Relaxed structures: P21/c LaVO4(010) on F-43m GaAs(110)

1 cell of LaVO4(010) on 2 of GaAs(110), with [101] along [1-1-2]; the film is strained by +4.5% and −5.0% in the plane and +0.7% along its normal. The learned potential PET-MAD placed the film on the substrate, for up to three pairs of terminations. DFT then relaxed up to 6 Å on each side of the interface, with the rest of the substrate held and the rest of the film rigid, and the same atoms of each slab alone.

The strained slab of P21/c LaVO4(010) alone (10 La, 40 O and 10 V atoms), relaxed in r2SCAN+rVV10:
60
Lattice="3.9949 5.6497 0 -3.9949 5.6497 0 0 0 32" pbc="T T F"
O 0.708 1.726 7.08
O -0.735 6.149 7.496
V -2.305 6.37 8.044
La -0.423 3.611 8.071
O 1.743 7.631 8.205
O -2.716 4.683 8.27
O 1.646 4.647 8.631
V 1.848 6.284 9.252
La -0.287 8.906 9.387
O -2.128 7.298 9.503
O 3.413 6.176 9.841
O -0.402 3.539 10.519
O 0.79 6.807 10.495
O 0.983 9.817 11.249
La 0.7 1.436 11.687
O -1.313 8.635 11.673
V -1.413 4.159 11.767
O -1.212 5.791 12.229
O 2.792 5.808 12.537
V 2.577 4.159 12.939
O -1.32 2.987 13.03
La 0.684 7.118 12.984
O 0.971 4.14 13.431
O -0.385 9.144 14.138
O 0.82 1.247 14.211
O -0.531 6.24 14.912
O 1.757 7.405 15.319
La -0.249 3.277 15.362
V -2.137 6.233 15.405
O -2.334 4.578 15.836
O 1.667 4.577 16.166
V 1.856 6.233 16.593
La -0.246 8.922 16.641
O -2.234 7.403 16.68
O 3.461 6.257 17.087
O 0.818 6.89 17.791
O -0.382 3.502 17.863
O 0.973 9.782 18.568
La 0.684 1.47 19.016
O -1.322 8.639 18.97
V -1.417 4.161 19.063
O -1.235 5.818 19.491
O 2.794 5.787 19.783
V 2.579 4.16 20.236
O -1.313 2.98 20.32
La 0.697 7.084 20.326
O 0.982 4.193 20.753
O 0.782 1.19 21.492
O -0.399 9.18 21.473
O -0.582 6.194 22.166
O 1.876 7.296 22.509
La -0.3 3.284 22.608
V -2.157 6.306 22.731
O -2.368 4.671 23.331
O 1.257 4.687 23.754
O -2.274 7.648 23.782
La -0.433 9.257 23.91
V 1.681 6.371 23.971
O 3.241 6.125 24.532
O 0.707 7.391 24.928
